Relaxed crystal structures

NbNi6Te2 (I4mm), relaxed in r2SCAN:
{"group": "I4mm", "cell": {"a": 3.704, "c": 19.441}, "sites": [["Nb", "2a", 0, 0, 0], ["Ni", "2a", 0, 0, 0.19], ["Ni", "2a", 0, 0, 0.4991], ["Ni", "4b", 0, 0.5, 0.0898], ["Ni", "4b", 0, 0.5, 0.4082], ["Te", "2a", 0, 0, 0.3209], ["Te", "2a", 0, 0, 0.6849]]}

Au2GaTe3 (Cc), relaxed in r2SCAN:
{"group": "Cc", "cell": {"a": 7.61, "b": 13.251, "c": 7.561, "beta": 109.24}, "sites": [["Au", "4a", 0, 0.0829, 0], ["Au", "4a", 0.0114, 0.2559, 0.5028], ["Ga", "4a", 0.0198, 0.4164, 0.0136], ["Te", "4a", 0.3852, 0.0789, 0.1373], ["Te", "4a", 0.3862, 0.4134, 0.1243], ["Te", "4a", 0.3878, 0.2475, 0.6259]]}

Y3BiTe2 (C2/m), relaxed in r2SCAN:
{"group": "C2/m", "cell": {"a": 7.621, "b": 13.2, "c": 7.613, "beta": 109.51}, "sites": [["Bi", "4g", 0, 0.1671, 0], ["Te", "2b", 0, 0.5, 0], ["Te", "2c", 0, 0, 0.5], ["Te", "4h", 0, 0.6663, 0.5], ["Y", "4i", 0.2484, 0, 0.2488], ["Y", "8j", 0.2504, 0.3331, 0.2502]]}

NbNi6Te2 (I-4m2), relaxed in r2SCAN:
{"group": "I-4m2", "cell": {"a": 3.713, "c": 20.441}, "sites": [["Nb", "2a", 0, 0, 0], ["Ni", "2b", 0, 0, 0.5], ["Ni", "4f", 0, 0.5, 0.0848], ["Ni", "4f", 0, 0.5, 0.9129], ["Ni", "2c", 0, 0.5, 0.25], ["Te", "4e", 0, 0, 0.3273]]}
